Relaxed structures: Amm2 La4O4Se3(100) on I-42m Cu2ZnSiTe4(001)

4 cells of La4O4Se3(100) on 3 of Cu2ZnSiTe4(001), with [010] along [110]; the film is strained by +2.9% and −4.0% in the plane and +0.4% along its normal. The learned potential PET-MAD placed the film on the substrate, for up to three pairs of terminations. DFT then relaxed up to 6 Å on each side of the interface, with the rest of the substrate held and the rest of the film rigid, and the same atoms of each slab alone.

The interface (24 Cu, 48 La, 48 O, 36 Se, 12 Si, 48 Te and 12 Zn atoms), relaxed in r2SCAN+rVV10:
228
Lattice="5.952 5.952 0 -11.9041 5.952 0 0 0 64" pbc="T T F"
Cu -8.944 5.987 7.419
Cu -2.992 5.987 7.419
Cu 2.96 5.987 7.419
Te -1.198 1.608 7.556
Te -4.734 4.357 7.556
Te 1.218 4.357 7.556
Te -7.15 7.56 7.556
Te -1.198 7.56 7.556
Te -4.734 10.309 7.556
Zn -2.978 2.969 9.057
Si -5.956 5.951 9.13
Si -0.004 5.951 9.13
Si 5.948 5.951 9.13
Zn -8.93 8.921 9.057
Zn -2.978 8.921 9.057
Te -7.417 4.514 10.654
Te -1.465 4.514 10.654
Te 4.487 4.514 10.654
Te -10.444 7.389 10.658
Te -4.492 7.389 10.658
Te 1.46 7.389 10.658
Cu -5.952 2.976 12.085
Cu 0 2.976 12.085
Cu -8.928 5.952 12.085
Cu -2.976 5.952 12.085
Cu 2.976 5.952 12.085
Cu -5.952 8.928 12.085
Te -1.536 1.536 13.51
Te -4.416 4.416 13.51
Te 1.536 4.416 13.51
Te -7.488 7.488 13.51
Te -1.536 7.488 13.51
Te -4.416 10.368 13.51
Zn 0 0 15.046
Si -2.976 2.976 15.046
Si 2.976 2.976 15.046
Zn -5.952 5.952 15.046
Zn 0 5.952 15.046
Si -2.976 8.928 15.046
Te 1.536 1.536 16.582
Te -7.488 4.416 16.582
Te -1.536 4.416 16.582
Te 4.416 4.416 16.582
Te -4.416 7.488 16.582
Te 1.536 7.488 16.582
Cu -5.952 2.976 18.007
Cu 0 2.976 18.007
Cu -8.928 5.952 18.007
Cu -2.976 5.952 18.007
Cu 2.976 5.952 18.007
Cu -5.952 8.928 18.007
Te -1.44 1.44 19.433
Te -4.512 4.512 19.433
Te 1.44 4.512 19.433
Te -7.392 7.392 19.433
Te -1.44 7.392 19.433
Te -4.512 10.464 19.433
Si 0 0 20.969
Zn -2.976 2.976 20.969
Zn 2.976 2.976 20.969
Si -5.952 5.952 20.969
Si 0 5.952 20.969
Zn -2.976 8.928 20.969
Te 1.44 1.44 22.505
Te -7.392 4.512 22.505
Te -1.44 4.512 22.505
Te 4.512 4.512 22.505
Te -4.512 7.392 22.505
Te 1.44 7.392 22.505
Cu -5.952 2.976 23.93
Cu 0 2.976 23.93
Cu -8.928 5.952 23.93
Cu -2.976 5.952 23.93
Cu 2.976 5.952 23.93
Cu -5.952 8.928 23.93
Te -1.569 1.579 25.298
Te 1.511 4.442 25.323
Te -7.457 7.462 25.336
Te -4.36 10.313 25.315
Te -4.453 4.426 25.389
Te -1.502 7.468 25.432
Zn -11.849 5.991 26.693
Si 2.958 2.962 26.804
Si -2.991 2.973 26.907
Zn 0.029 5.887 26.996
Zn -5.932 6 27.009
Si -2.96 8.935 26.978
Te -7.436 10.408 28.171
Te 1.525 1.528 28.264
Te -1.728 4.478 28.507
Te -7.684 4.635 28.543
Te -4.276 7.431 28.541
Te 1.762 7.305 28.55
Cu -5.927 3.008 28.777
Cu -5.837 9.036 29.674
Cu -1.202 2.472 29.771
Se -4.638 10.731 31.016
Se -7.458 7.796 31.052
O -1.042 1.381 31.256
O 1.948 4.265 31.418
La 4.144 5.008 31.356
La 1.385 2.025 31.467
La -7.766 5.088 32.955
La -4.811 8.081 32.955
La -1.958 2.285 33.246
O -5.625 5.911 33.192
O -2.649 8.906 33.192
O 0.298 2.962 33.318
La 0.999 5.24 33.256
O 3.265 5.993 33.29
Se -5.014 11.21 33.767
Se -7.926 8.245 33.871
Se 0.867 8.369 33.899
Se -2.099 5.373 33.966
O -7.318 4.644 35.285
La -4.963 5.265 35.269
O -4.342 7.617 35.294
La -1.992 8.242 35.268
O -1.313 1.619 35.374
La 1.091 2.179 35.398
O 1.67 4.586 35.379
La 4.067 5.173 35.378
Se 1.029 8.196 36.379
Se -4.947 11.206 36.438
Se -1.961 5.238 36.472
Se -7.936 8.236 36.485
O 0.401 2.881 37.511
O -5.551 5.857 37.511
O 3.377 5.857 37.511
O -2.575 8.833 37.511
La -1.94 2.242 37.568
La -7.892 5.218 37.568
La 1.036 5.218 37.568
La -4.916 8.194 37.568
O -1.064 1.372 39.597
La 1.224 2.082 39.597
O -7.016 4.348 39.597
O 1.912 4.348 39.597
Se -1.603 4.855 39.597
La -4.728 5.058 39.597
La 4.2 5.058 39.597
O -4.04 7.324 39.597
Se -7.555 7.831 39.597
Se 1.373 7.831 39.597
La -1.752 8.034 39.597
Se -4.579 10.807 39.597
La -1.942 2.242 41.627
La -7.894 5.218 41.627
La 1.034 5.218 41.627
La -4.918 8.194 41.627
O 0.399 2.883 41.687
O -5.553 5.859 41.687
O 3.375 5.859 41.687
O -2.577 8.835 41.687
Se -1.987 5.281 42.643
Se -7.939 8.257 42.643
Se 0.989 8.257 42.643
Se -4.963 11.233 42.643
O -1.32 1.638 43.883
La 1.052 2.251 43.882
O -7.272 4.614 43.883
O 1.656 4.614 43.883
La -4.901 5.227 43.882
La 4.027 5.227 43.882
O -4.296 7.59 43.883
La -1.925 8.204 43.882
Se -1.985 5.28 45.126
Se -7.937 8.256 45.126
Se 0.991 8.256 45.126
Se -4.961 11.232 45.126
La -1.94 2.242 46.138
O 0.401 2.881 46.081
La -7.892 5.218 46.138
La 1.036 5.218 46.138
O -5.551 5.857 46.081
O 3.377 5.857 46.081
La -4.916 8.194 46.138
O -2.575 8.833 46.081
O -1.064 1.372 48.167
La 1.224 2.082 48.167
O -7.016 4.348 48.167
O 1.912 4.348 48.167
Se -1.603 4.855 48.167
La -4.728 5.058 48.167
La 4.2 5.058 48.167
O -4.04 7.324 48.167
Se -7.555 7.831 48.167
Se 1.373 7.831 48.167
La -1.752 8.034 48.167
Se -4.579 10.807 48.167
La -1.942 2.242 50.197
La -7.894 5.218 50.197
La 1.034 5.218 50.197
La -4.918 8.194 50.197
O 0.399 2.883 50.257
O -5.553 5.859 50.257
O 3.375 5.859 50.257
O -2.577 8.835 50.257
Se -1.987 5.281 51.213
Se -7.939 8.257 51.213
Se 0.989 8.257 51.213
Se -4.963 11.233 51.213
O -7.248 4.584 52.372
La -4.841 5.153 52.352
O -4.272 7.56 52.372
La -1.865 8.129 52.352
O -1.37 1.681 52.46
La 0.984 2.303 52.492
O 1.606 4.657 52.46
La 3.96 5.279 52.492
Se -8.009 8.327 53.736
Se -5.033 11.303 53.736
Se -2.005 5.294 53.855
Se 0.971 8.27 53.855
O 0.302 2.986 54.545
La -7.899 5.237 54.498
O -5.615 5.93 54.464
O 3.278 5.962 54.545
La -4.923 8.213 54.498
O -2.639 8.906 54.464
La -1.893 2.203 54.755
La 1.083 5.179 54.755
O -7.027 4.365 56.431
La -4.744 5.061 56.403
O -4.051 7.341 56.431
La -1.768 8.037 56.403
Se -1.625 4.928 56.647
Se 1.351 7.904 56.647

The strained slab of Amm2 La4O4Se3(100) alone (48 La, 48 O and 36 Se atoms), relaxed in r2SCAN+rVV10:
132
Lattice="5.952 5.952 0 -11.9041 5.952 0 0 0 40.32" pbc="T T F"
Se -7.576 7.901 7.355
Se -4.6 10.877 7.355
O -1.073 1.399 7.592
La 1.212 2.09 7.631
O 1.903 4.374 7.592
La 4.188 5.066 7.631
La -7.853 5.202 9.281
La -4.877 8.178 9.281
La -1.949 2.275 9.53
La 1.027 5.25 9.53
O -5.669 5.994 9.487
O -2.693 8.97 9.487
O 0.325 2.977 9.556
O 3.301 5.953 9.556
Se -7.982 8.307 10.112
Se -5.006 11.283 10.112
Se -2.091 5.392 10.233
Se 0.885 8.368 10.233
La -4.98 5.304 11.542
La -2.004 8.28 11.542
O -7.333 4.682 11.578
O -4.357 7.658 11.578
O -1.311 1.636 11.663
La 1.093 2.207 11.682
O 1.665 4.612 11.663
La 4.069 5.183 11.682
Se -1.967 5.263 12.73
Se 1.009 8.239 12.73
Se -7.941 8.265 12.757
Se -4.965 11.241 12.757
O 0.39 2.913 13.797
O -5.562 5.889 13.797
O 3.366 5.889 13.797
O -2.586 8.865 13.797
La -1.951 2.273 13.854
La -7.902 5.249 13.854
La 1.026 5.249 13.854
La -4.926 8.226 13.854
O -1.075 1.403 15.883
La 1.213 2.114 15.883
O -7.027 4.379 15.883
O 1.901 4.379 15.883
Se -1.614 4.886 15.883
La -4.739 5.09 15.883
La 4.189 5.09 15.883
O -4.051 7.355 15.883
Se -7.566 7.862 15.883
Se 1.362 7.862 15.883
La -1.763 8.066 15.883
Se -4.59 10.838 15.883
La -1.953 2.274 17.913
La -7.905 5.25 17.913
La 1.023 5.25 17.913
La -4.929 8.226 17.913
O 0.388 2.914 17.973
O -5.564 5.89 17.973
O 3.364 5.89 17.973
O -2.588 8.866 17.973
Se -1.998 5.312 18.929
Se -7.95 8.289 18.929
Se 0.978 8.289 18.929
Se -4.974 11.264 18.929
O -1.331 1.669 20.169
La 1.041 2.283 20.168
O -7.283 4.645 20.169
O 1.645 4.645 20.169
La -4.911 5.259 20.168
La 4.017 5.259 20.168
O -4.307 7.621 20.169
La -1.935 8.235 20.168
Se -1.996 5.311 21.412
Se -7.948 8.287 21.412
Se 0.98 8.287 21.412
Se -4.972 11.263 21.412
La -1.951 2.273 22.424
O 0.39 2.913 22.367
La -7.902 5.249 22.424
La 1.026 5.249 22.424
O -5.562 5.889 22.367
O 3.366 5.889 22.367
La -4.926 8.226 22.424
O -2.586 8.865 22.367
O -1.075 1.403 24.453
La 1.213 2.114 24.453
O -7.027 4.379 24.453
O 1.901 4.379 24.453
Se -1.614 4.886 24.453
La -4.739 5.09 24.453
La 4.189 5.09 24.453
O -4.051 7.355 24.453
Se -7.566 7.862 24.453
Se 1.362 7.862 24.453
La -1.763 8.066 24.453
Se -4.59 10.838 24.453
La -1.953 2.274 26.483
O 0.388 2.914 26.543
La -7.905 5.25 26.483
La 1.023 5.25 26.483
O -5.564 5.89 26.543
O 3.364 5.89 26.543
La -4.929 8.226 26.483
O -2.588 8.866 26.543
Se -1.998 5.312 27.499
Se -7.95 8.289 27.499
Se 0.978 8.289 27.499
Se -4.974 11.264 27.499
La -4.851 5.184 28.638
La -1.875 8.16 28.638
O -1.381 1.713 28.746
O -7.259 4.615 28.658
O 1.595 4.689 28.746
O -4.283 7.591 28.658
La 0.973 2.334 28.778
La 3.949 5.31 28.778
Se -8.02 8.358 30.022
Se -5.044 11.334 30.022
Se -2.015 5.326 30.14
Se 0.961 8.302 30.14
O 0.292 3.017 30.831
La -7.91 5.269 30.784
O -5.626 5.961 30.75
O 3.268 5.993 30.831
La -4.934 8.245 30.784
O -2.65 8.937 30.75
La -1.904 2.235 31.04
La 1.072 5.21 31.04
O -7.037 4.396 32.717
La -4.754 5.093 32.689
O -4.061 7.372 32.717
La -1.778 8.069 32.689
Se -1.636 4.96 32.933
Se 1.34 7.936 32.933
